Relaxed structures from a DFT study of the Σ3 (110)/(114)[1-10] asymmetric tilt grain boundary in rock-salt TiC

They can include metastable forms and reference structures, such as a clean host or a free molecule. Learned potentials proposed many of the starting structures, and made any amorphous part.

One form of the boundary (50 C and 50 Ti atoms), relaxed in r2SCAN:
100
Lattice="3.0601 0 0 0 12.9827 0.0012 0 2.0823 26.0569" pbc="T T T"
C 0.765 1.083 0.754
Ti 0.765 3.261 0.761
C 0.765 5.418 0.762
Ti 0.765 7.563 0.759
C 0.765 9.727 0.786
Ti 0.765 11.896 0.752
Ti 2.295 1.091 2.228
Ti 2.295 9.718 2.25
C 2.295 3.253 2.269
Ti 2.295 5.419 2.294
C 2.295 7.573 2.332
C 2.295 11.889 2.311
Ti 0.765 11.895 3.742
C 0.765 1.061 3.814
Ti 0.765 3.277 3.775
C 0.765 5.429 3.848
Ti 0.765 7.542 3.818
C 0.765 9.742 3.886
Ti 2.295 1.123 5.161
Ti 2.295 9.705 5.24
C 2.295 3.241 5.284
Ti 2.295 5.366 5.37
C 2.295 11.88 5.445
C 2.295 7.618 5.494
C 2.295 11.51 6.731
Ti 0.765 3.056 6.782
C 0.765 5.458 6.914
Ti 0.765 7.497 6.892
C 2.295 1.513 7.261
Ti 0.765 13.183 7.766
C 2.295 11.54 8.08
Ti 2.295 4.997 8.365
Ti 0.765 9.972 8.637
C 0.765 3.605 8.828
C 2.295 8.465 8.821
Ti 2.295 2.199 9.295
C 0.765 13.68 9.713
Ti 0.765 7.187 9.83
Ti 2.295 12.217 10.208
C 2.295 5.77 10.258
C 0.765 10.733 10.597
Ti 0.765 4.296 10.839
Ti 2.295 9.345 11.236
C 2.295 2.859 11.322
C 0.765 7.894 11.717
Ti 0.765 1.408 11.781
C 2.295 12.933 12.218
Ti 2.295 6.449 12.314
Ti 0.765 11.5 12.727
C 0.765 5.024 12.853
C 2.295 10.043 13.203
Ti 2.295 3.567 13.329
Ti 0.765 8.618 13.743
C 0.765 2.134 13.839
C 2.295 7.173 14.34
Ti 2.295 13.659 14.276
C 0.765 12.208 14.735
Ti 0.765 5.722 14.82
Ti 2.295 10.772 15.217
C 2.295 4.335 15.46
Ti 0.765 2.851 15.848
C 0.765 9.298 15.799
Ti 2.295 7.881 16.226
C 2.295 1.387 16.344
Ti 0.765 12.868 16.762
C 0.765 6.602 17.236
C 2.295 11.463 17.229
Ti 2.295 5.095 17.419
Ti 0.765 10.071 17.691
C 0.765 3.527 17.977
Ti 2.295 1.884 18.291
C 0.765 13.555 18.796
C 2.295 9.61 19.143
Ti 2.295 7.57 19.165
C 0.765 3.557 19.326
Ti 2.295 12.011 19.275
C 0.765 3.187 20.612
C 0.765 7.449 20.563
Ti 0.765 9.701 20.687
Ti 0.765 5.363 20.816
C 0.765 11.826 20.772
Ti 0.765 13.945 20.896
C 2.295 5.325 22.171
Ti 2.295 7.525 22.238
C 2.295 9.639 22.209
C 2.295 14.007 22.242
Ti 2.295 3.173 22.315
Ti 2.295 11.791 22.282
C 0.765 3.178 23.745
C 0.765 7.494 23.725
Ti 0.765 5.35 23.807
Ti 0.765 9.648 23.762
C 0.765 11.814 23.788
Ti 0.765 13.977 23.829
Ti 2.295 3.171 25.305
C 2.295 5.34 25.271
Ti 2.295 7.504 25.298
C 2.295 9.649 25.295
Ti 2.295 11.807 25.295
C 2.295 13.984 25.303

One form of the boundary (55 C and 55 Ti atoms), relaxed in r2SCAN:
110
Lattice="3.0601 0 0 0 12.9827 -0.0005 1.53 -2.5992 28.5671" pbc="T T T"
Ti 0 0 0
Ti 0 4.349 0.005
C 0 6.491 0
C 3.06 10.796 0.012
C 1.53 -0.013 1.501
Ti 1.53 2.18 1.513
C 1.53 4.354 1.515
Ti 1.53 6.487 1.53
Ti 1.53 10.808 1.468
C 1.53 8.632 1.604
Ti 3.06 0.012 2.977
C 3.06 2.161 3.009
Ti 3.06 4.319 3.032
Ti 3.06 8.643 3.028
C 3.06 10.769 3.054
C 3.06 6.546 3.228
Ti 1.53 10.834 4.401
C 1.53 -0.03 4.491
Ti 1.53 2.093 4.513
C 1.53 4.315 4.545
Ti 1.53 6.451 4.629
C 1.53 8.761 5.193
Ti 3.06 -0.147 5.976
C 3.06 2.131 6.025
Ti 3.06 4.157 5.957
C 1.53 8.05 6.391
C 1.53 11.288 6.472
Ti 3.06 9.917 6.796
C 1.53 4.876 7.321
Ti 1.53 1.895 7.538
Ti 3.06 6.885 7.703
C 3.06 0.477 8.008
C 1.53 5.602 8.492
Ti 1.53 12.007 8.454
C 3.06 10.524 8.872
Ti 3.06 4.135 9.075
C 1.53 2.694 9.445
Ti 1.53 9.191 9.508
C 3.06 7.723 9.801
Ti 3.06 1.2 10.011
Ti 1.53 6.322 10.421
C 1.53 -0.232 10.49
C 3.06 4.842 10.971
Ti 3.06 11.329 10.991
C 1.53 9.861 11.445
Ti 1.53 3.388 11.536
C 3.06 1.949 12.013
Ti 3.06 8.428 12
Ti 1.53 0.501 12.522
C 1.53 7.003 12.482
C 3.06 -0.947 13.013
Ti 3.06 5.564 13.005
C 1.53 4.114 13.525
Ti 1.53 10.601 13.524
Ti 3.06 2.672 14.044
C 3.06 9.155 14.004
Ti 1.53 7.71 14.523
C 1.53 1.227 14.563
Ti 3.06 -0.219 15.043
C 3.06 6.268 15.042
Ti 1.53 4.818 15.562
C 1.53 11.329 15.554
Ti 3.06 9.882 16.045
C 3.06 3.379 16.085
Ti 1.53 1.955 16.567
C 1.53 8.433 16.554
Ti 3.06 6.995 17.031
C 3.06 0.522 17.122
Ti 1.53 -0.946 17.576
C 1.53 5.541 17.596
Ti 3.06 4.061 18.146
C 3.06 10.614 18.077
Ti 1.53 9.182 18.556
C 1.53 2.659 18.766
Ti 3.06 1.192 19.059
C 3.06 7.689 19.122
Ti 1.53 6.247 19.492
C 1.53 -0.142 19.695
Ti 3.06 -1.624 20.113
C 3.06 4.78 20.075
C 1.53 9.905 20.559
Ti 1.53 3.497 20.864
Ti 3.06 8.487 21.029
C 3.06 5.507 21.246
Ti 1.53 0.466 21.771
C 3.06 -0.906 22.095
C 3.06 2.332 22.176
C 1.53 8.251 22.542
Ti 1.53 6.225 22.61
Ti 1.53 10.53 22.591
C 3.06 1.621 23.374
Ti 3.06 3.932 23.938
C 3.06 6.067 24.022
Ti 3.06 8.29 24.054
C 3.06 10.413 24.076
Ti 3.06 -0.451 24.166
C 1.53 3.836 25.339
C 1.53 -0.386 25.513
Ti 1.53 1.739 25.539
Ti 1.53 6.064 25.535
C 1.53 8.221 25.558
Ti 1.53 10.37 25.59
C 3.06 1.75 26.963
Ti 3.06 3.896 27.037
Ti 3.06 -0.425 27.099
C 3.06 6.029 27.052
Ti 3.06 8.202 27.054
C 3.06 10.396 27.066
C 1.53 -0.414 28.555
Ti 1.53 6.034 28.562

One form of the boundary (110 C and 110 Ti atoms), relaxed in r2SCAN:
220
Lattice="6.1201 0 0.0001 0 12.9827 0.0001 1.5308 1.6632 28.8252" pbc="T T T"
Ti 2.293 3.254 0.75
Ti 5.357 3.256 0.748
C 5.355 5.411 0.75
Ti 2.288 11.899 0.749
C 2.296 1.079 0.751
C 5.355 1.079 0.751
C 2.295 5.414 0.753
Ti 2.292 7.564 0.767
Ti 5.358 7.567 0.768
C 2.297 9.737 0.812
C 5.353 9.737 0.811
Ti 5.362 11.896 0.75
Ti 0.765 1.084 2.24
Ti 3.825 1.102 2.23
C 0.765 3.243 2.253
C 3.825 3.24 2.255
Ti 0.766 5.412 2.279
Ti 3.825 5.411 2.279
C 0.765 7.58 2.316
C 3.825 7.589 2.316
Ti 0.765 9.739 2.294
Ti 3.825 9.703 2.259
C 0.764 11.892 2.337
C 3.826 11.893 2.345
Ti 2.333 11.904 3.738
Ti 5.318 11.904 3.737
C 2.292 1.049 3.837
C 5.359 1.048 3.839
Ti 2.302 3.27 3.761
Ti 5.348 3.27 3.761
C 2.297 5.406 3.807
C 5.353 5.405 3.807
Ti 2.294 7.536 3.818
Ti 5.356 7.535 3.818
C 2.262 9.784 3.971
C 5.388 9.785 3.973
Ti 3.824 1.108 5.199
Ti 0.766 1.198 5.18
C 0.765 3.218 5.267
C 3.825 3.226 5.292
Ti 0.765 5.34 5.338
Ti 3.825 5.333 5.325
Ti 3.824 9.722 5.287
C 0.765 7.587 5.351
C 3.825 7.577 5.392
Ti 0.766 9.615 5.376
C 3.817 11.932 5.633
Ti 2.302 3.1 6.813
Ti 5.349 3.1 6.813
C 2.291 5.375 6.847
C 5.359 5.375 6.847
Ti 2.31 7.391 6.819
Ti 5.34 7.391 6.82
C 3.823 11.219 6.869
C 0.766 1.524 7.277
C 3.826 1.556 7.299
Ti 2.279 13.159 7.817
Ti 5.373 13.16 7.818
C 0.765 8.243 8.159
C 0.766 11.597 8.182
C 3.826 11.645 8.226
C 3.825 7.789 8.306
Ti 0.765 5.114 8.389
Ti 3.825 5.195 8.392
Ti 2.251 10.244 8.772
Ti 5.399 10.245 8.772
C 2.295 3.727 8.858
C 5.356 3.727 8.858
Ti 0.766 2.289 9.333
Ti 3.825 2.3 9.317
C 3.826 8.743 9.319
C 0.765 8.807 9.416
C 2.293 0.821 9.784
C 5.358 0.821 9.784
Ti 2.287 7.34 9.974
Ti 5.364 7.34 9.974
C 0.766 5.91 10.301
Ti 0.766 12.397 10.345
Ti 3.825 12.373 10.31
C 3.826 5.887 10.357
C 2.299 10.93 10.772
C 5.352 10.93 10.772
Ti 2.3 4.421 10.887
Ti 5.351 4.421 10.887
Ti 3.826 9.497 11.349
C 0.765 2.99 11.366
C 3.826 2.99 11.367
Ti 0.766 9.509 11.358
Ti 2.301 1.552 11.863
Ti 5.35 1.552 11.864
C 2.297 8.047 11.878
C 5.354 8.046 11.878
C 0.766 13.084 12.345
C 3.826 13.089 12.346
Ti 0.766 6.587 12.436
Ti 3.826 6.585 12.426
C 2.293 5.155 12.899
C 5.358 5.155 12.899
Ti 2.297 11.656 12.876
Ti 5.355 11.656 12.876
Ti 0.766 3.704 13.405
Ti 3.826 3.704 13.409
C 0.766 10.223 13.384
C 3.826 10.217 13.371
C 2.296 2.268 13.915
C 5.355 2.268 13.915
Ti 2.298 8.781 13.893
Ti 5.353 8.781 13.893
Ti 0.766 0.832 14.413
Ti 3.826 0.832 14.413
C 0.766 7.323 14.413
C 3.826 7.323 14.413
Ti 2.298 5.865 14.932
Ti 5.353 5.865 14.932
C 2.296 12.379 14.91
C 5.355 12.379 14.91
C 6.886 4.423 15.441
Ti 3.826 10.943 15.416
Ti 6.886 10.943 15.42
C 3.826 4.429 15.454
Ti 2.297 2.99 15.949
Ti 5.355 2.99 15.949
C 2.293 9.491 15.926
C 5.358 9.491 15.926
Ti 3.826 8.061 16.399
Ti 6.886 8.059 16.389
C 3.826 1.557 16.479
C 6.886 1.562 16.48
C 2.297 6.6 16.947
C 5.354 6.6 16.947
Ti 2.301 13.094 16.962
Ti 5.35 13.094 16.962
Ti 3.826 5.149 17.476
Ti 6.886 5.137 17.467
C 3.826 11.656 17.458
C 6.886 11.656 17.46
Ti 2.3 10.225 17.939
Ti 5.352 10.225 17.939
C 2.299 3.716 18.053
C 5.352 3.716 18.053
Ti 6.886 2.249 18.481
Ti 3.826 2.273 18.515
C 6.886 8.737 18.524
C 3.826 8.759 18.468
Ti 2.287 7.306 18.851
Ti 5.364 7.306 18.851
C 2.293 13.825 19.042
C 5.358 13.825 19.042
C 6.886 5.84 19.409
C 3.826 5.904 19.506
Ti 3.826 12.346 19.508
Ti 6.885 12.358 19.492
C 2.296 10.919 19.968
C 5.356 10.919 19.967
Ti 2.252 4.401 20.053
Ti 5.4 4.402 20.053
Ti 3.826 9.452 20.433
Ti 6.886 9.533 20.436
C 3.826 6.857 20.519
C 3.825 3.002 20.599
C 6.886 3.049 20.643
C 6.886 6.404 20.667
Ti 2.278 1.487 21.007
Ti 5.372 1.488 21.009
C 3.825 13.091 21.526
C 6.886 13.122 21.548
C 3.828 3.427 21.956
Ti 2.311 7.255 22.006
Ti 5.341 7.255 22.006
C 2.292 9.271 21.978
C 5.36 9.272 21.978
Ti 2.302 11.546 22.012
Ti 5.349 11.547 22.012
C 3.834 2.715 23.192
Ti 6.886 5.031 23.449
C 3.826 7.069 23.433
Ti 3.827 4.924 23.538
C 6.886 7.059 23.474
Ti 3.826 9.313 23.5
Ti 6.886 9.306 23.487
C 3.826 11.42 23.534
C 6.886 11.428 23.558
Ti 6.885 13.448 23.645
Ti 3.827 13.539 23.627
C 2.263 4.862 24.852
C 5.39 4.863 24.854
Ti 2.295 7.111 25.007
Ti 5.357 7.11 25.007
C 2.298 9.241 25.018
C 5.354 9.241 25.018
C 2.292 13.598 24.986
C 5.36 13.597 24.988
Ti 2.333 2.742 25.089
Ti 5.318 2.742 25.087
Ti 2.303 11.376 25.064
Ti 5.349 11.376 25.064
C 3.826 2.754 26.48
C 6.887 2.754 26.488
Ti 6.886 4.908 26.531
C 3.826 7.058 26.509
C 6.887 7.066 26.509
Ti 3.826 9.236 26.546
Ti 6.886 9.234 26.546
Ti 3.827 4.943 26.566
C 3.826 11.406 26.57
C 6.886 11.403 26.572
Ti 3.826 13.544 26.595
Ti 6.886 13.562 26.585
C 2.298 4.909 28.014
C 5.354 4.909 28.013
Ti 2.289 2.75 28.075
Ti 5.363 2.748 28.076
Ti 2.293 7.079 28.057
Ti 5.359 7.082 28.058
C 2.297 9.236 28.075
C 5.356 9.232 28.073
Ti 2.294 11.39 28.077
Ti 5.358 11.393 28.075
C 2.297 13.567 28.074
C 5.356 13.568 28.074

One form of the boundary (50 C and 50 Ti atoms), relaxed in r2SCAN:
100
Lattice="3.0601 0 0 0 12.9827 0.0005 0 6.7574 25.9872" pbc="T T T"
Ti 0.765 1.089 0.683
C 0.765 3.228 0.651
Ti 0.765 5.403 0.723
C 0.765 7.584 0.796
Ti 0.765 9.741 0.832
C 0.765 11.9 0.866
C 2.295 1.056 2.247
Ti 2.295 3.249 2.172
C 2.295 5.39 2.227
Ti 2.295 7.546 2.279
Ti 2.295 11.908 2.304
C 2.295 9.795 2.504
Ti 0.765 1.116 3.607
C 0.765 3.213 3.688
Ti 0.765 5.321 3.731
C 0.765 7.544 3.791
Ti 0.765 9.694 3.897
C 0.765 12.007 4.407
Ti 2.295 3.092 5.186
C 2.295 5.36 5.246
Ti 2.295 7.385 5.191
C 0.765 11.302 5.612
C 0.765 1.549 5.681
Ti 2.295 13.159 6.005
C 0.765 8.117 6.549
Ti 0.765 5.127 6.762
Ti 2.295 10.126 6.929
C 2.295 3.712 7.226
Ti 0.765 2.261 7.668
C 0.765 8.842 7.72
C 2.295 13.761 8.085
Ti 2.295 7.374 8.299
C 0.765 5.932 8.666
Ti 0.765 12.427 8.723
C 2.295 10.962 9.023
Ti 2.295 4.44 9.232
Ti 0.765 9.561 9.644
C 0.765 3.006 9.705
C 2.295 8.081 10.197
Ti 2.295 14.565 10.204
C 0.765 13.095 10.662
Ti 0.765 6.63 10.759
C 2.295 5.192 11.232
Ti 2.295 11.661 11.22
Ti 0.765 3.738 11.738
C 0.765 10.24 11.71
Ti 2.295 8.808 12.225
C 2.295 15.27 12.222
Ti 0.765 13.832 12.728
C 0.765 7.359 12.76
C 2.295 12.382 13.227
Ti 2.295 5.909 13.259
C 0.765 4.471 13.765
Ti 0.765 10.933 13.762
Ti 2.295 16.003 14.249
C 2.295 9.502 14.277
Ti 0.765 8.08 14.767
C 0.765 14.549 14.755
Ti 2.295 13.112 15.228
C 2.295 6.646 15.325
Ti 0.765 5.176 15.783
C 0.765 11.66 15.79
Ti 2.295 10.18 16.343
C 2.295 16.735 16.282
Ti 0.765 15.301 16.755
C 0.765 8.78 16.964
Ti 2.295 7.315 17.264
C 2.295 13.809 17.321
Ti 0.765 12.367 17.688
C 0.765 5.98 17.902
C 2.295 10.899 18.267
Ti 2.295 17.481 18.319
C 0.765 16.029 18.761
Ti 0.765 9.615 19.058
Ti 2.295 14.614 19.225
C 2.295 11.624 19.438
Ti 0.765 6.582 19.982
C 2.295 18.192 20.306
C 2.295 8.439 20.375
C 0.765 14.381 20.741
Ti 0.765 12.357 20.796
Ti 0.765 16.649 20.801
C 2.295 7.734 21.58
Ti 2.295 10.047 22.09
C 2.295 12.197 22.196
Ti 2.295 14.42 22.256
C 2.295 16.528 22.298
Ti 2.295 18.625 22.38
C 0.765 9.946 23.483
Ti 0.765 7.834 23.683
Ti 0.765 12.195 23.707
C 0.765 18.685 23.74
C 0.765 14.351 23.76
Ti 0.765 16.492 23.815
C 2.295 7.841 25.121
Ti 2.295 10 25.155
C 2.295 12.158 25.191
Ti 2.295 14.338 25.264
C 2.295 16.513 25.336
Ti 2.295 18.652 25.304

One form of the boundary (110 C and 110 Ti atoms), relaxed in r2SCAN:
220
Lattice="6.1201 0 0.0002 0 12.9827 0.0001 1.5284 1.5983 28.7785" pbc="T T T"
C 2.295 1.08 0.749
C 5.355 1.08 0.748
Ti 2.293 3.256 0.743
Ti 5.356 3.258 0.739
C 5.355 5.411 0.749
C 2.295 5.416 0.753
Ti 2.291 7.564 0.774
Ti 5.359 7.568 0.775
C 2.295 9.735 0.816
C 5.355 9.735 0.815
Ti 2.288 11.896 0.752
Ti 5.362 11.895 0.752
Ti 0.765 1.085 2.237
Ti 3.825 1.103 2.225
C 0.765 3.248 2.249
C 3.825 3.242 2.252
Ti 0.766 5.41 2.271
Ti 3.824 5.412 2.275
C 0.765 7.577 2.322
C 3.825 7.586 2.319
Ti 0.765 9.735 2.313
Ti 3.825 9.699 2.265
C 0.765 11.89 2.34
C 3.825 11.895 2.342
Ti 2.337 11.901 3.738
Ti 5.312 11.9 3.738
C 2.289 1.052 3.831
C 5.361 1.052 3.831
Ti 2.301 3.277 3.754
Ti 5.349 3.277 3.754
C 2.302 5.408 3.808
C 5.348 5.408 3.808
Ti 2.291 7.529 3.83
Ti 5.359 7.528 3.831
C 2.278 9.781 3.97
C 5.373 9.781 3.971
Ti 3.825 1.119 5.188
Ti 0.765 1.207 5.173
C 0.765 3.219 5.26
C 3.825 3.236 5.283
Ti 3.825 5.339 5.33
Ti 0.765 5.361 5.349
C 0.765 7.522 5.327
Ti 3.825 9.736 5.272
C 3.825 7.602 5.442
Ti 0.765 9.551 5.433
C 3.826 11.952 5.601
Ti 2.3 3.111 6.802
Ti 5.35 3.112 6.801
C 2.288 5.366 6.846
C 5.362 5.366 6.846
C 3.824 11.233 6.829
Ti 2.312 7.409 6.874
Ti 5.338 7.41 6.874
C 0.765 1.536 7.267
C 3.825 1.563 7.279
C 0.765 9.032 7.453
Ti 2.272 13.173 7.813
Ti 5.378 13.173 7.814
C 3.825 11.64 8.195
C 0.765 11.691 8.204
C 3.825 7.531 8.348
Ti 0.765 5.084 8.392
Ti 3.825 5.223 8.364
C 0.765 8.283 8.617
Ti 2.267 10.261 8.674
Ti 5.383 10.261 8.675
C 2.292 3.709 8.853
C 5.358 3.709 8.853
C 3.825 8.696 9.155
Ti 0.765 2.281 9.327
Ti 3.825 2.293 9.307
C 2.296 0.804 9.773
C 5.353 0.805 9.773
Ti 2.298 7.267 9.948
Ti 5.352 7.267 9.948
C 0.765 5.864 10.31
Ti 0.765 12.343 10.306
Ti 3.825 12.35 10.279
C 3.825 5.858 10.388
C 2.282 10.861 10.708
C 5.367 10.861 10.708
Ti 2.304 4.39 10.875
Ti 5.346 4.39 10.875
Ti 3.825 9.461 11.292
C 0.765 2.96 11.362
C 3.825 2.962 11.355
Ti 0.765 9.51 11.43
Ti 2.297 1.517 11.841
Ti 5.352 1.517 11.841
C 2.283 8.028 11.825
C 5.367 8.028 11.825
C 3.825 13.049 12.317
C 0.765 13.055 12.325
Ti 0.765 6.567 12.407
Ti 3.825 6.551 12.394
C 2.289 5.124 12.893
C 5.36 5.124 12.893
Ti 2.306 11.637 12.856
Ti 5.344 11.637 12.856
C 0.765 10.179 13.32
C 3.825 10.18 13.331
Ti 0.765 3.671 13.371
Ti 3.825 3.672 13.398
C 2.296 2.238 13.902
C 5.354 2.238 13.902
Ti 2.307 8.743 13.881
Ti 5.343 8.743 13.881
Ti 0.765 0.799 14.389
Ti 3.825 0.799 14.389
C 0.765 7.291 14.389
C 3.825 7.291 14.389
Ti 2.307 5.838 14.897
Ti 5.343 5.838 14.897
C 2.296 12.343 14.876
C 5.354 12.343 14.876
C 3.825 4.401 15.448
Ti 3.825 10.909 15.381
Ti 6.885 10.911 15.407
C 6.885 4.402 15.458
Ti 2.306 2.944 15.922
Ti 5.344 2.944 15.922
C 2.29 9.458 15.886
C 5.36 9.458 15.886
Ti 3.825 8.03 16.384
Ti 6.885 8.014 16.372
C 3.825 1.532 16.461
C 6.885 1.527 16.453
Ti 2.297 13.064 16.938
Ti 5.352 13.064 16.938
C 2.283 6.553 16.954
C 5.367 6.553 16.954
Ti 6.885 5.071 17.348
C 3.825 11.619 17.423
C 6.885 11.621 17.417
Ti 3.825 5.121 17.487
Ti 2.304 10.191 17.903
Ti 5.346 10.191 17.903
C 2.282 3.72 18.07
C 5.367 3.72 18.07
C 3.825 8.723 18.39
Ti 3.825 2.232 18.5
Ti 6.885 2.238 18.473
C 6.885 8.717 18.469
Ti 2.298 7.314 18.831
Ti 5.352 7.315 18.831
C 2.296 13.777 19.005
C 5.353 13.777 19.005
Ti 3.825 12.288 19.471
Ti 6.885 12.3 19.452
C 3.825 5.885 19.623
C 2.292 10.872 19.926
C 5.358 10.872 19.926
Ti 2.267 4.32 20.103
Ti 5.383 4.32 20.104
C 6.885 6.298 20.162
C 3.825 7.05 20.431
Ti 3.825 9.358 20.414
Ti 6.885 9.497 20.387
C 3.825 2.942 20.583
C 6.885 2.891 20.575
Ti 2.272 1.408 20.965
Ti 5.378 1.408 20.965
C 6.885 5.549 21.325
C 3.825 13.018 21.499
C 6.885 13.045 21.511
C 3.826 3.348 21.949
Ti 2.312 7.172 21.905
Ti 5.337 7.172 21.905
C 2.288 9.215 21.932
C 5.361 9.215 21.932
Ti 2.299 11.469 21.977
Ti 5.35 11.47 21.976
C 3.824 2.629 23.177
Ti 6.884 5.03 23.346
C 3.825 6.98 23.336
Ti 3.825 9.242 23.448
Ti 6.885 9.22 23.429
Ti 3.825 4.845 23.506
C 6.885 7.059 23.452
C 3.824 11.346 23.496
C 6.885 11.362 23.518
Ti 6.884 13.374 23.605
Ti 3.825 13.463 23.59
C 2.277 4.8 24.808
C 5.372 4.8 24.809
Ti 2.291 7.053 24.948
Ti 5.358 7.052 24.948
C 2.289 13.529 24.947
C 5.361 13.529 24.948
Ti 2.337 2.681 25.04
Ti 5.312 2.68 25.04
C 2.302 9.173 24.97
C 5.347 9.173 24.97
Ti 2.301 11.304 25.025
Ti 5.348 11.304 25.024
C 3.824 2.686 26.436
C 6.885 2.691 26.438
Ti 6.884 4.846 26.465
Ti 3.825 4.882 26.513
C 3.824 6.995 26.46
C 6.885 7.004 26.457
Ti 3.825 9.169 26.503
Ti 6.884 9.172 26.508
C 3.825 11.339 26.526
C 6.885 11.334 26.529
Ti 6.885 13.496 26.541
Ti 3.825 13.478 26.553
Ti 2.288 2.687 28.026
Ti 5.362 2.685 28.027
C 2.295 4.846 27.964
C 5.354 4.846 27.962
Ti 2.29 7.013 28.003
Ti 5.359 7.017 28.005
C 2.294 9.17 28.029
C 5.355 9.166 28.025
Ti 2.293 11.323 28.04
Ti 5.356 11.325 28.035
C 2.295 13.501 28.03
C 5.354 13.501 28.029

The cleaved cell (10 C and 10 Ti atoms), relaxed in r2SCAN:
20
Lattice="3.0601 0 0 0 4.3276 0 0 0 28.3003" pbc="T T F"
C 1.528 0.003 7.279
Ti 1.528 2.167 7.414
C 3.059 2.167 8.741
Ti 3.059 0.003 8.769
C 1.528 0.003 10.329
Ti 1.528 2.167 10.38
C 3.059 2.167 11.842
Ti 3.059 0.003 11.857
C 1.528 0.003 13.391
Ti 1.528 2.167 13.402
Ti 3.059 0.003 14.899
C 3.059 2.167 14.909
Ti 1.528 2.167 16.444
C 1.528 0.003 16.458
Ti 3.059 0.003 17.92
C 3.059 2.167 17.971
Ti 1.528 2.167 19.532
C 1.528 0.003 19.559
Ti 3.059 0.003 20.886
C 3.059 2.167 21.021
